Relaxed point defects in Sr4GeSiB4O14 (P-4)

Each is one defect in a periodic cell, named by the atoms that it adds and removes. Nearby atoms may have rearranged, and its site needn't be the most stable one. Unless it was free, the lattice is the bulk crystal's, which may come from another functional.

B in place of one O atom (B17Ge4O55Si4Sr16, charge -2, atomic moments summing to 0.5 μB), loosely relaxed in r2SCAN:
96
Lattice="-7.3191 -7.3191 0 7.3191 -7.3191 0 0 -7.3191 10.1774" pbc="T T T"
Si -3.645 -10.999 0.018
B 2.643 -8.296 0.142
B -4.593 -8.303 0.18
B 4.569 -6.401 0.181
B -2.749 -6.34 0.155
Ge 0.241 -14.102 0.406
O -3.666 -7.297 0.74
O 3.556 -7.334 0.711
O 3.093 -9.712 0.766
O -3.152 -4.931 0.779
O -4.078 -9.719 0.932
O -5.865 -8.14 0.886
O 5.77 -6.777 0.942
O 4.129 -4.962 0.92
O 1.314 -7.946 0.953
O -1.39 -6.703 0.96
O -1.034 -9.922 1.143
B 0.924 -12.354 1.188
O 1.056 -4.747 1.225
O -0.901 -2.543 1.286
Sr -1.215 -4.778 2.44
Sr 1.204 -9.895 2.477
Sr -6.026 -9.843 2.544
Sr -2.467 -8.529 2.549
Sr 4.823 -8.523 2.522
Sr -1.294 -12.143 2.559
Sr 2.507 -6.153 2.593
Sr 2.566 -13.501 2.74
O -2.582 -13.657 3.917
O -4.676 -8.392 3.933
O 2.611 -8.393 3.887
O -2.513 -6.296 3.919
O -0.591 -16.012 4.144
O -0.582 -8.698 4.121
O 0.593 -5.942 4.115
O 0.606 -13.255 4.245
O -4.931 -11.509 4.2
O 4.948 -10.457 4.197
O -2.366 -10.433 4.227
O 2.365 -11.5 4.254
O -0.003 -3.666 4.332
O -0.013 -10.976 4.398
B -0.941 -10.006 4.937
B 6.364 -10.028 4.894
B 0.949 -4.616 4.895
B 0.942 -11.915 4.969
Ge -0.008 -14.649 5.135
Si -3.649 -10.98 5.102
Si 3.663 -10.978 5.104
Ge 0.005 -7.321 5.076
B 2.766 -15.627 5.303
B -2.712 -13.7 5.285
B 4.649 -13.706 5.287
B 2.725 -8.297 5.256
O -3.662 -14.654 5.827
O 3.698 -14.654 5.856
O -3.127 -12.289 5.959
O 4.189 -12.28 5.97
O -4.168 -9.689 5.985
O 3.148 -9.685 5.99
O 1.389 -7.924 6.011
O -1.356 -6.73 6.049
O 1.399 -15.236 6.054
O -1.387 -14.046 6.085
O -1.037 -17.224 6.261
O -6.277 -12.061 6.251
O 1.034 -11.992 6.345
O -1.028 -9.832 6.296
Sr 1.215 -17.152 7.54
Sr -1.239 -12.062 7.649
Sr 6.082 -12.149 7.58
Sr 1.184 -9.753 7.647
Sr -2.498 -15.847 7.678
Sr -4.83 -13.472 7.669
Sr 2.476 -13.433 7.687
Sr -2.415 -8.492 7.847
O 0.468 -20.59 8.933
O -2.706 -10.588 8.909
O -4.612 -15.732 8.972
O 2.482 -15.628 8.951
O -2.577 -13.643 8.964
O 4.626 -13.552 8.983
O 2.239 -18.855 9.147
O -0.629 -15.977 9.202
O 0.562 -13.204 9.25
O -0.047 -18.236 9.299
O -2.386 -17.798 9.269
O 2.358 -11.494 9.322
O -0.484 -8.599 9.403
O 0.047 -10.894 9.525
B 0.886 -19.271 9.753
B -0.975 -17.352 9.949
B 0.984 -11.908 10.032
Si -3.769 -11.019 10.008
Ge -0.028 -14.62 10.168
B -0.506 -9.74 10.173

B in place of one Si atom (B17Ge4O56Si3Sr16, charge -1), loosely relaxed in r2SCAN:
96
Lattice="-7.3191 -7.3191 0 7.3191 -7.3191 0 0 -7.3191 10.1774" pbc="T T T"
Ge -0.001 -7.318 0.045
B 2.794 -8.419 0.147
B -2.784 -6.222 0.15
B -4.61 -8.232 0.165
B 4.61 -6.404 0.166
O 3.683 -7.379 0.719
O -3.682 -7.26 0.717
O 3.172 -9.763 0.805
O -3.174 -4.873 0.806
O -4.155 -9.668 0.879
O -5.945 -7.913 0.931
O 5.945 -6.725 0.929
O 4.155 -4.969 0.879
O 1.381 -7.942 0.97
O -1.384 -6.69 0.965
O 1.053 -12.042 1.217
O -1.025 -9.909 1.201
O 1.025 -4.728 1.2
O -1.053 -2.596 1.217
Sr -1.2 -12.138 2.476
Sr -6.116 -9.821 2.475
Sr 1.249 -9.844 2.465
Sr -1.249 -4.793 2.466
Sr 2.52 -13.403 2.573
Sr 4.8 -8.554 2.574
Sr -2.496 -8.491 2.555
Sr 2.495 -6.148 2.556
O -2.587 -13.613 3.883
O 2.585 -8.372 3.907
O -4.732 -8.344 3.883
O -2.584 -6.267 3.907
O -0.596 -16.021 4.14
O 0.598 -13.255 4.14
O -0.592 -8.696 4.129
O 0.594 -5.941 4.13
O -4.953 -11.504 4.175
O 2.371 -11.499 4.231
O -2.364 -10.452 4.176
O 4.949 -10.457 4.231
O 0.006 -10.975 4.347
O -0.004 -3.663 4.349
B 0.955 -11.921 4.921
B -0.952 -10.025 4.898
B 6.365 -10.036 4.921
B 0.955 -4.612 4.899
Ge 0 -14.637 5.085
Si -3.659 -10.978 5.054
Si 3.66 -10.978 5.121
Ge 0.001 -7.319 5.087
B 2.717 -15.591 5.253
B -2.717 -13.684 5.253
B 4.614 -13.685 5.276
B 2.707 -8.273 5.276
O -3.663 -14.633 5.827
O 3.664 -14.642 5.827
O -3.138 -12.266 5.942
O -4.181 -9.689 5.942
O 1.382 -15.235 6.035
O -1.383 -14.041 6.035
O 4.186 -12.273 5.999
O 3.132 -9.684 5.999
O 1.379 -7.911 6.046
O -1.376 -6.725 6.045
O -1.023 -17.225 6.292
O -6.267 -12.052 6.268
O 1.025 -12.05 6.292
O -1.051 -9.905 6.268
Sr 1.241 -17.152 7.602
Sr -1.243 -12.122 7.604
Sr 6.146 -12.146 7.62
Sr 1.176 -9.811 7.619
Sr -2.506 -15.836 7.701
Sr -4.787 -13.387 7.71
Sr 2.503 -13.441 7.701
Sr -2.528 -8.568 7.709
O -4.729 -15.663 8.973
O 2.596 -15.693 8.959
O -2.595 -13.585 8.96
O 4.729 -13.613 8.974
O 0.627 -20.574 9.209
O -0.593 -16.012 9.244
O 0.594 -13.263 9.243
O -0.628 -8.705 9.209
O -2.348 -17.803 9.296
O 2.351 -11.473 9.294
O 2.445 -18.782 9.368
O -2.444 -10.493 9.365
O 0.061 -18.274 9.457
O -0.059 -11.001 9.456
B 1.1 -19.167 10.028
B -0.913 -17.346 10.01
B 0.914 -11.929 10.009
B -1.099 -10.11 10.029
Ge 0.001 -7.32 10.13
B -3.658 -10.979 10.175
Si 3.66 -10.978 10.176

B in place of one Ge atom (B17Ge3O56Si4Sr16, charge -1), loosely relaxed in r2SCAN:
96
Lattice="-7.3191 -7.3191 0 7.3191 -7.3191 0 0 -7.3191 10.1774" pbc="T T T"
B -4.928 -7.792 0.034
B 7.219 -7.363 0.002
Ge -0.018 -7.331 -0.001
B 2.745 -8.306 0.142
B 4.746 -6.481 0.133
B -2.746 -6.326 0.14
Si -3.596 -11.109 0.161
O 3.733 -7.416 0.707
O -3.816 -7.234 0.704
O 3.105 -9.733 0.798
O -6.13 -7.728 0.791
O 6.087 -6.878 0.825
O 4.352 -5.152 0.848
O -3.124 -4.928 0.774
O 1.387 -7.891 0.946
O -1.457 -6.789 0.931
O 0.916 -12.137 1.208
O -0.995 -9.939 1.224
O 0.991 -4.788 1.223
O -4.014 -10.113 1.321
O -0.972 -2.586 1.264
Sr -6.104 -9.77 2.436
Sr -1.226 -12.212 2.549
Sr 1.206 -9.832 2.461
Sr -2.568 -8.571 2.535
Sr -1.213 -4.823 2.47
Sr 2.455 -13.425 2.624
Sr 4.857 -8.526 2.568
Sr 2.532 -6.117 2.55
O -2.59 -13.629 3.921
O 2.592 -8.359 3.885
O -4.787 -8.318 3.907
O -2.635 -6.277 3.87
O -0.621 -8.701 4.097
O 0.578 -5.937 4.083
O -0.612 -16.005 4.175
O 0.573 -13.254 4.194
O -4.971 -11.513 4.215
O 2.347 -11.489 4.21
O -2.371 -10.46 4.219
O 4.936 -10.458 4.2
O -0.008 -3.641 4.323
O -0.011 -10.972 4.354
B 0.932 -11.908 4.943
B -0.975 -10.022 4.902
B 6.359 -10.027 4.915
B 0.939 -4.598 4.877
Ge -0.019 -7.316 5.032
Ge -0.018 -14.642 5.146
Si -3.677 -10.976 5.089
Si 3.645 -10.969 5.09
B 4.58 -13.693 5.24
B 2.693 -15.596 5.279
B -2.732 -13.679 5.294
B 2.696 -8.264 5.257
O -3.686 -14.632 5.847
O 3.646 -14.638 5.828
O -3.145 -12.272 5.967
O 4.154 -12.271 5.965
O -4.201 -9.673 5.951
O 3.123 -9.68 5.981
O 1.353 -7.907 5.999
O -1.397 -6.724 5.987
O 1.365 -15.236 6.085
O -1.401 -14.037 6.087
O -6.345 -12.072 6.248
O -1.06 -17.24 6.288
O 1.022 -12.012 6.312
O -1.033 -9.875 6.274
Sr 1.225 -17.19 7.632
Sr 6.085 -12.167 7.555
Sr -1.228 -12.087 7.641
Sr 1.183 -9.762 7.614
Sr -2.524 -15.851 7.714
Sr -4.894 -13.368 7.661
Sr 2.483 -13.435 7.707
Sr -2.449 -8.498 7.709
O -4.532 -11.338 8.84
O 4.74 -13.657 8.926
O 2.57 -15.641 8.955
O -4.817 -15.537 8.95
O -2.583 -13.655 8.953
O -0.569 -16.087 9.249
O 0.533 -13.245 9.226
O 0.37 -20.754 9.361
O -2.392 -17.773 9.385
O 2.416 -11.55 9.404
O -2.177 -10.313 9.353
O -0.484 -8.54 9.378
O -0.076 -18.435 9.466
O 0.11 -10.886 9.481
B -0.995 -17.385 10.032
B 0.986 -11.894 10.041
Si -3.557 -10.926 10.022
B 0.463 -19.557 10.132
B -0.851 -9.889 10.058

Ge in place of one O atom (B16Ge5O55Si4Sr16, charge +2), loosely relaxed in r2SCAN:
96
Lattice="-7.3191 -7.3191 0 7.3191 -7.3191 0 0 -7.3191 10.1774" pbc="T T T"
Ge 0.03 -7.299 0.02
B 4.199 -6.217 0.052
B -4.531 -8.269 0.174
B 2.671 -8.337 0.182
B -2.683 -6.375 0.186
O 3.725 -7.347 0.722
O 3.043 -9.719 0.846
O -3.585 -7.34 0.757
O -4.094 -9.704 0.922
O -5.821 -7.91 0.891
O -3.212 -4.955 0.878
O 4.07 -5.003 0.856
O 1.401 -7.896 0.991
O -1.345 -6.718 0.985
O -0.661 -13.579 1.133
O -0.694 -10.476 1.073
O 1.043 -4.732 1.193
O -1.053 -2.577 1.23
Ge 0.58 -12.031 1.253
Sr -6.112 -9.821 2.474
Sr -1.218 -4.793 2.498
Sr 4.808 -8.56 2.611
Sr -2.454 -8.528 2.59
Sr 2.44 -6.146 2.627
Sr 1.245 -9.683 2.744
Sr 2.599 -13.517 2.779
Sr -1.581 -12.132 2.898
O -4.69 -8.397 3.879
O -2.546 -6.327 3.887
O -2.671 -13.775 3.953
O 2.637 -8.329 3.961
O -0.598 -16.014 4.115
O 0.575 -5.928 4.145
O 0.546 -13.229 4.169
O -4.945 -11.489 4.183
O 2.33 -11.476 4.22
O 4.936 -10.458 4.202
O -0.585 -8.671 4.174
O -2.411 -10.358 4.285
O -0.004 -3.646 4.343
O -0.064 -10.953 4.41
B 0.905 -11.91 4.936
B 6.356 -10.016 4.893
B 0.947 -4.593 4.902
B -0.969 -9.973 4.987
Ge -0.028 -14.639 5.078
Si -3.701 -10.962 5.127
Si 3.642 -10.975 5.087
Ge 0.015 -7.291 5.131
B 2.727 -15.607 5.252
B -2.715 -13.773 5.325
B 4.615 -13.712 5.257
B 2.737 -8.306 5.336
O 3.66 -14.65 5.808
O -3.619 -14.71 5.917
O -3.134 -12.277 5.948
O 4.148 -12.3 5.925
O 1.387 -15.196 5.987
O -4.205 -9.666 5.993
O 3.127 -9.703 6.001
O -1.399 -6.751 6.049
O -1.382 -14.044 6.063
O 1.395 -7.903 6.065
O -1.048 -17.195 6.259
O -6.266 -12.04 6.263
O 1.001 -12.016 6.302
O -1.045 -9.84 6.345
Sr 6.057 -12.133 7.431
Sr 1.208 -17.079 7.462
Sr -4.722 -13.448 7.588
Sr 2.432 -13.417 7.597
Sr -1.215 -12.101 7.596
Sr 1.203 -9.798 7.611
Sr -2.456 -15.861 7.734
Sr -2.543 -8.497 7.716
O -6.698 -13.341 8.905
O -4.639 -15.71 8.984
O 2.527 -15.656 8.997
O -2.533 -13.606 9.004
O 4.594 -13.509 8.966
O 0.025 -18.332 9.054
O -4.907 -11.507 9.121
O 0.584 -13.242 9.225
O -2.312 -17.836 9.332
O 2.358 -11.471 9.271
O -2.367 -10.433 9.319
O -0.66 -8.633 9.305
O -0.601 -16.082 9.38
B 1.004 -19.305 9.495
O -0.005 -10.936 9.468
B -0.874 -17.512 9.849
B 0.936 -11.903 10.01
B -0.976 -10.014 10.043
Ge -7.174 -14.608 10.104
Si -3.677 -10.991 10.137
Si 3.643 -10.961 10.15

Ge in place of one O atom (B16Ge5O55Si4Sr16, charge +4), loosely relaxed in r2SCAN:
96
Lattice="-7.3191 -7.3191 0 7.3191 -7.3191 0 0 -7.3191 10.1774" pbc="T T T"
Ge -7.311 -7.35 0.041
Si 3.655 -10.965 0.078
B 4.603 -6.379 0.149
B -4.615 -8.266 0.172
B 2.706 -8.244 0.154
B -2.73 -6.347 0.213
O -3.691 -7.297 0.744
O 3.663 -7.326 0.723
O -4.166 -9.676 0.801
O 4.173 -4.955 0.809
O 3.099 -9.668 0.948
O 1.366 -7.817 0.878
O -1.394 -6.75 0.929
O 5.93 -6.724 0.944
O -3.146 -4.955 0.942
O -5.927 -7.923 0.98
O -1.236 -9.923 1.102
O 1.051 -4.74 1.138
O -1 -2.579 1.217
O 1.01 -12.055 1.263
Sr 0.892 -9.765 2.085
Sr -1.276 -12.144 2.439
Sr -6.062 -9.86 2.421
Sr -1.152 -4.855 2.44
Sr 4.878 -8.504 2.49
Sr 2.507 -6.054 2.46
Sr 2.5 -13.44 2.611
Sr -2.571 -8.518 2.574
O -2.596 -13.633 3.881
O -4.781 -8.356 3.896
O -2.483 -6.347 3.932
O 2.502 -8.544 4.014
O 5.042 -10.518 4.126
O -0.582 -8.727 4.062
O 0.665 -5.973 4.127
O -0.594 -16.053 4.188
O 0.431 -13.261 4.182
O -4.902 -11.548 4.198
O -2.305 -10.473 4.2
O 0.124 -10.942 4.311
Ge 2.539 -10.395 4.332
O 0.104 -3.66 4.335
B 6.479 -10.048 4.729
B -0.993 -9.971 4.879
B 1.06 -4.632 4.91
B 0.501 -12.103 5.01
Ge -0.098 -7.308 5.004
Si -3.624 -10.988 5.076
Ge -0.018 -14.695 5.172
B -2.694 -13.629 5.248
B 2.508 -7.872 5.249
B 2.724 -15.637 5.257
B -2.656 -6.472 5.294
Si 4.644 -10.891 5.673
O 3.63 -14.655 5.818
O -3.743 -14.583 5.791
O -3.084 -12.287 5.944
O -4.169 -9.701 5.942
O 4.377 -12.408 6.039
O 3.264 -10.078 6.049
O 1.333 -7.855 5.997
O 1.352 -15.283 6.088
O -1.434 -14.098 6.064
O -1.376 -6.868 6.094
O -1.293 -17.471 6.207
O -1.008 -9.896 6.239
O -6.24 -12.062 6.279
O 0.934 -12.11 6.254
Sr 1.165 -9.793 7.65
Sr 1.256 -17.174 7.651
Sr 2.515 -13.457 7.69
Sr -1.257 -12.105 7.663
Sr -2.52 -8.575 7.703
Sr -2.565 -15.73 7.804
Sr -4.791 -13.365 7.769
Sr 6.274 -12.369 7.76
O 2.595 -15.697 8.975
O -4.757 -15.628 8.968
O 4.725 -13.661 8.963
O -2.607 -13.57 9.013
O 0.561 -13.229 9.147
O -2.372 -17.818 9.163
O -0.604 -16.028 9.173
O 2.345 -11.49 9.232
O -0.597 -8.694 9.236
O 0.643 -20.59 9.312
O 2.353 -18.809 9.378
O -0.011 -10.959 9.436
O -2.377 -10.448 9.362
O 0.006 -18.3 9.489
B -1.045 -17.38 9.918
B 0.955 -11.911 9.949
B -0.96 -10.024 10.019
B 0.971 -19.259 10.059
Ge -0.036 -14.598 10.089
Si 3.654 -10.981 10.101

Ge in place of one O atom (B16Ge5O55Si4Sr16, charge -2), loosely relaxed in r2SCAN:
96
Lattice="-7.3191 -7.3191 0 7.3191 -7.3191 0 0 -7.3191 10.1774" pbc="T T T"
Si 3.609 -10.984 0.007
B -4.638 -8.313 0.108
B 2.715 -8.22 0.135
B 4.621 -6.381 0.181
B -2.747 -6.344 0.155
O -3.681 -7.357 0.675
O -4.223 -9.687 0.846
O 3.041 -9.637 0.774
O 3.69 -7.334 0.753
O -3.187 -4.995 0.829
O -5.996 -7.983 0.857
O 1.373 -7.785 0.889
O 4.158 -4.934 0.868
O -1.417 -6.669 0.973
O 5.93 -6.725 0.954
O 0.927 -12.103 1.156
O -1.126 -9.908 1.202
O 0.919 -4.682 1.161
O -1.122 -2.593 1.188
Sr 2.287 -13.61 2.434
Sr 1.015 -9.664 2.372
Sr -1.251 -12.154 2.483
Sr -6.173 -9.829 2.485
Sr 2.465 -5.978 2.452
Sr -2.531 -8.536 2.589
Sr -1.445 -4.737 2.661
Sr 4.656 -8.658 2.758
O 2.393 -7.993 3.735
Ge 2.686 -11.302 3.822
O -2.629 -13.614 3.861
O -4.693 -8.37 3.885
O 0.459 -13.341 4.024
O -0.483 -15.99 4.142
O -0.571 -8.813 4.123
O -1.966 -6.612 4.143
O 0.612 -5.882 4.143
O -4.939 -11.509 4.17
O -2.441 -10.446 4.163
O -0.175 -11.102 4.332
O 0.08 -3.619 4.411
O 5.194 -10.265 4.637
B 0.895 -12.008 4.798
B -0.989 -10.091 4.897
Ge -0.213 -7.265 4.94
B 0.994 -4.604 4.922
B -0.778 -17.243 5.044
B 2.449 -7.776 5.039
Ge 0.019 -14.618 5.137
Si -3.678 -10.991 5.074
B -2.717 -13.685 5.224
B 2.747 -15.591 5.259
Si 3.969 -11.042 5.472
B -2.48 -6.507 5.475
O -3.731 -14.673 5.741
O 3.747 -14.709 5.827
O -3.156 -12.305 5.942
O 1.318 -7.823 5.883
O 1.462 -15.173 6.035
O -1.456 -14.092 6.02
O 4.557 -12.519 6.028
O -4.193 -9.717 5.976
O 0.875 -12.237 6.207
O -6.201 -12.044 6.297
O -1.089 -9.962 6.269
O -0.691 -17.026 6.419
O -1.239 -6.939 6.351
O 3.614 -10.402 6.908
Sr 1.29 -9.88 7.372
Sr -1.22 -12.134 7.55
Sr 1.307 -17.1 7.645
Sr 2.56 -13.324 7.587
Sr 6.204 -12.097 7.647
Sr -2.465 -15.851 7.664
Sr -4.824 -13.466 7.685
Sr -2.525 -8.571 7.703
O -4.774 -15.693 8.92
O 2.598 -15.541 8.941
O -2.586 -13.61 8.96
O 4.755 -13.587 8.998
O 0.555 -20.576 9.185
O 0.552 -13.206 9.167
O -0.672 -8.698 9.219
O 2.334 -18.858 9.291
O -2.345 -17.759 9.327
O -0.621 -15.978 9.273
O 2.326 -11.507 9.31
O -2.412 -10.488 9.289
O -0.012 -10.911 9.388
O 0.015 -18.232 9.459
B 0.907 -19.243 9.986
B -1.008 -17.327 10.01
B 0.908 -11.871 9.966
B -1 -10.023 9.99
Ge 7.261 -14.639 10.13
Si 3.644 -10.972 10.143
Ge -0.047 -14.549 10.157

Ge in place of one O atom (B16Ge5O55Si4Sr16, charge +3, atomic moments summing to 0.6 μB), loosely relaxed in r2SCAN:
96
Lattice="-7.3191 -7.3191 0 7.3191 -7.3191 0 0 -7.3191 10.1774" pbc="T T T"
Ge -7.311 -7.351 0.036
Si 3.665 -10.969 0.058
B 4.591 -6.398 0.133
B 2.703 -8.268 0.154
B -4.611 -8.249 0.177
B -2.723 -6.343 0.204
O 3.657 -7.337 0.715
O -4.159 -9.674 0.805
O -3.689 -7.28 0.75
O 4.15 -4.965 0.795
O 3.108 -9.672 0.916
O 1.363 -7.861 0.898
O -1.387 -6.746 0.922
O 5.916 -6.745 0.926
O -3.127 -4.948 0.932
O -5.925 -7.916 0.977
O -1.155 -9.907 1.123
O 1.065 -4.737 1.135
O -1.002 -2.571 1.207
O 1.025 -12.055 1.256
Sr 0.985 -9.784 2.197
Sr -1.307 -12.147 2.38
Sr -6.048 -9.857 2.418
Sr -1.131 -4.859 2.433
Sr 4.828 -8.533 2.535
Sr 2.499 -6.079 2.472
Sr 2.532 -13.397 2.649
Sr -2.539 -8.521 2.551
O -2.576 -13.612 3.886
O -4.782 -8.353 3.903
O -2.473 -6.37 3.912
O 2.578 -8.387 3.995
O 0.475 -13.326 4.139
O 5.125 -10.519 4.085
O -0.544 -8.779 4.075
O 0.634 -5.983 4.111
O -0.573 -16.067 4.165
O -4.901 -11.585 4.205
O -2.414 -10.385 4.185
O -0.2 -11.127 4.295
O 0.149 -3.662 4.307
B 6.489 -10.078 4.707
Ge 2.219 -10.319 4.756
B -1.062 -10.028 4.876
B 1.058 -4.644 4.899
B 0.4 -12.162 4.968
Ge -0.072 -7.342 5.004
Ge -0.006 -14.721 5.149
Si -3.654 -10.978 5.084
B 2.551 -7.781 5.22
B 2.72 -15.635 5.265
B -2.671 -13.606 5.254
B -2.647 -6.464 5.28
Si 4.629 -10.879 5.597
O 3.638 -14.656 5.813
O -3.701 -14.531 5.831
O -3.055 -12.251 5.949
O 4.383 -12.409 5.99
O -4.213 -9.703 5.961
O 1.378 -7.775 6.011
O 1.356 -15.275 6.097
O -1.395 -14.08 6.053
O -1.367 -6.878 6.075
O -1.26 -17.506 6.17
O 0.91 -12.117 6.199
O 3.41 -10.018 6.243
O -1.047 -9.91 6.241
O -6.243 -12.071 6.271
Sr 1.227 -17.178 7.641
Sr 1.163 -9.745 7.645
Sr 2.511 -13.44 7.664
Sr 6.266 -12.359 7.734
Sr -1.251 -12.108 7.658
Sr -2.528 -8.581 7.69
Sr -2.538 -15.752 7.791
Sr -4.795 -13.36 7.769
O 4.712 -13.665 8.946
O 2.58 -15.695 8.97
O -4.749 -15.618 8.976
O -2.602 -13.572 9.005
O -2.355 -17.81 9.197
O -0.588 -16.031 9.169
O 0.575 -13.24 9.162
O 2.345 -11.476 9.216
O -0.594 -8.694 9.225
O 0.636 -20.592 9.302
O -2.369 -10.449 9.342
O 2.359 -18.81 9.364
O -0.004 -10.96 9.43
O 0.007 -18.314 9.478
B -1.011 -17.374 9.936
B 0.962 -11.912 9.948
B -0.956 -10.023 10.013
B 0.974 -19.259 10.054
Ge -0.022 -14.619 10.107
Si 3.652 -10.977 10.096

Ge in place of one O atom (B16Ge5O55Si4Sr16, charge +1, atomic moments summing to 0.7 μB), loosely relaxed in r2SCAN:
96
Lattice="-7.3191 -7.3191 0 7.3191 -7.3191 0 0 -7.3191 10.1774" pbc="T T T"
Ge 0.02 -7.317 0.027
Si -3.583 -11.094 0.145
B 2.652 -8.418 0.148
Ge 7.135 -7.243 0.067
B -2.701 -6.349 0.159
O 3.728 -7.479 0.643
O -5.897 -7.955 0.744
O -3.677 -7.321 0.701
O 3.012 -9.77 0.813
O 4.268 -5.243 0.767
O -3.22 -4.984 0.839
O 1.396 -7.91 0.994
O -1.395 -6.745 0.965
O -0.656 -10.37 1.096
O 0.999 -4.802 1.231
O -1.028 -2.57 1.176
Ge 0.757 -11.848 1.299
O -3.821 -10.236 1.457
O -0.204 -13.423 1.569
Sr -6.049 -9.82 2.41
Sr -1.243 -4.788 2.469
Sr -2.504 -8.528 2.574
Sr 4.861 -8.534 2.58
Sr 2.498 -6.131 2.594
Sr 2.532 -13.516 2.779
Sr -1.641 -11.996 2.804
Sr 1.231 -9.598 2.807
O -4.74 -8.377 3.891
O 2.72 -8.287 3.95
O -2.588 -6.299 3.875
O -2.622 -13.707 3.954
O -0.594 -15.997 4.116
O 0.577 -5.928 4.098
O 0.586 -13.189 4.229
O -4.952 -11.502 4.205
O 2.33 -11.438 4.241
O 4.937 -10.447 4.181
O -0.62 -8.646 4.165
O -2.417 -10.311 4.335
O 0.001 -3.629 4.299
O -0.078 -10.938 4.411
B 6.358 -10.012 4.872
B 0.938 -4.588 4.863
B 0.903 -11.879 4.958
B -0.985 -9.964 4.991
Ge -0.033 -14.612 5.071
Si 3.649 -10.955 5.088
Si -3.712 -10.943 5.136
Ge 0.002 -7.272 5.109
B 4.596 -13.7 5.246
B 2.69 -15.588 5.261
B -2.699 -13.726 5.327
B 2.772 -8.275 5.327
O 3.644 -14.641 5.804
O -3.616 -14.661 5.918
O 4.144 -12.278 5.932
O 1.364 -15.185 6.007
O -3.138 -12.251 5.963
O -4.241 -9.659 6
O 3.153 -9.665 5.997
O 1.393 -7.902 6.022
O -1.413 -6.737 6.022
O -1.378 -14.026 6.075
O -1.065 -17.215 6.24
O -6.329 -12.053 6.23
O 1.009 -11.957 6.332
O -1.021 -9.826 6.347
Sr 1.163 -17.087 7.449
Sr 6.034 -12.158 7.457
Sr -4.808 -13.419 7.552
Sr 2.415 -13.421 7.593
Sr -1.217 -12.091 7.605
Sr 1.201 -9.787 7.63
Sr -2.456 -15.859 7.732
Sr -2.551 -8.552 7.707
O 4.558 -13.641 8.834
O -4.65 -15.594 8.885
O 2.47 -15.716 8.967
O -2.55 -13.609 8.976
O -6.746 -13.336 9.01
O -0.012 -18.326 9.069
O -4.936 -11.529 9.071
O 0.613 -13.276 9.237
O -0.582 -8.778 9.185
O -0.611 -16.068 9.349
O -2.409 -10.496 9.25
O -2.333 -17.815 9.409
O 2.408 -11.482 9.418
B 0.969 -19.317 9.514
O 0.019 -11.014 9.472
B -0.881 -17.483 9.871
B 0.96 -11.946 10.045
B -0.889 -9.993 9.983
B 4.256 -13.714 10.127
Si -3.701 -11.024 10.082
B -4.733 -15.222 10.161

Ge in place of one O atom (B16Ge5O55Si4Sr16, charge -1, atomic moments summing to 0.5 μB), loosely relaxed in r2SCAN:
96
Lattice="-7.3191 -7.3191 0 7.3191 -7.3191 0 0 -7.3191 10.1774" pbc="T T T"
Si 3.615 -10.987 0.016
B -4.631 -8.313 0.114
B 2.718 -8.234 0.143
B 4.616 -6.377 0.176
B -2.743 -6.343 0.162
O -3.679 -7.353 0.681
O 3.686 -7.335 0.746
O -4.217 -9.684 0.841
O 3.057 -9.646 0.802
O -5.994 -7.973 0.874
O 1.372 -7.804 0.902
O -3.181 -4.992 0.854
O 4.157 -4.94 0.867
O -1.411 -6.683 0.965
O 5.927 -6.73 0.957
O 0.928 -12.097 1.166
O -1.13 -9.908 1.19
O 0.939 -4.703 1.172
O -1.096 -2.591 1.192
Sr 1.013 -9.709 2.332
Sr 2.295 -13.606 2.418
Sr -1.257 -12.153 2.489
Sr -6.142 -9.847 2.494
Sr 2.477 -6.024 2.476
Sr -2.531 -8.528 2.583
Sr -1.334 -4.76 2.587
Sr 4.732 -8.606 2.703
Ge 2.645 -11.339 3.846
O 2.449 -8.14 3.772
O -2.631 -13.615 3.863
O -4.699 -8.35 3.884
O -0.464 -15.995 4.14
O 0.459 -13.326 4.055
O -0.585 -8.789 4.104
O -2.023 -6.559 4.107
O 0.629 -5.907 4.133
O -4.938 -11.513 4.171
O -2.43 -10.446 4.164
O -0.144 -11.062 4.332
O 0.068 -3.64 4.401
O 5.182 -10.254 4.587
B 0.855 -12.015 4.839
B -0.999 -10.073 4.893
Ge -0.205 -7.267 4.94
B 1.001 -4.607 4.918
B -0.782 -17.25 5.024
Ge 0.011 -14.625 5.148
Si -3.676 -10.987 5.072
B 2.461 -7.81 5.061
B -2.723 -13.676 5.23
B 2.742 -15.586 5.26
B -2.501 -6.484 5.446
Si 3.997 -10.991 5.482
O 3.73 -14.682 5.823
O -3.744 -14.646 5.753
O -3.149 -12.294 5.941
O 1.31 -7.842 5.882
O 1.452 -15.177 6.044
O -1.46 -14.089 6.023
O 4.514 -12.481 6.004
O -4.192 -9.703 5.963
O 0.857 -12.223 6.237
O -6.206 -12.053 6.29
O -1.093 -9.94 6.263
O -1.263 -6.909 6.312
O -0.725 -17.052 6.403
O 3.558 -10.284 6.84
Sr 1.249 -9.858 7.438
Sr 1.295 -17.113 7.633
Sr 2.539 -13.342 7.609
Sr -1.232 -12.128 7.563
Sr 6.211 -12.118 7.647
Sr -2.467 -15.819 7.679
Sr -4.823 -13.457 7.69
Sr -2.531 -8.56 7.701
O -4.777 -15.681 8.929
O 2.594 -15.569 8.951
O -2.592 -13.595 8.97
O 4.752 -13.589 8.992
O 0.559 -20.579 9.197
O 0.558 -13.216 9.176
O -0.656 -8.706 9.215
O 2.335 -18.855 9.304
O -2.35 -17.768 9.311
O -0.615 -15.989 9.263
O 2.327 -11.507 9.309
O -2.407 -10.484 9.303
O -0.012 -10.929 9.404
O 0.012 -18.244 9.457
B 0.909 -19.247 9.99
B -1.012 -17.335 9.997
B 0.918 -11.887 9.973
B -0.991 -10.028 9.993
Ge 7.262 -14.643 10.135
Si 3.645 -10.976 10.143
Ge -0.039 -14.565 10.155
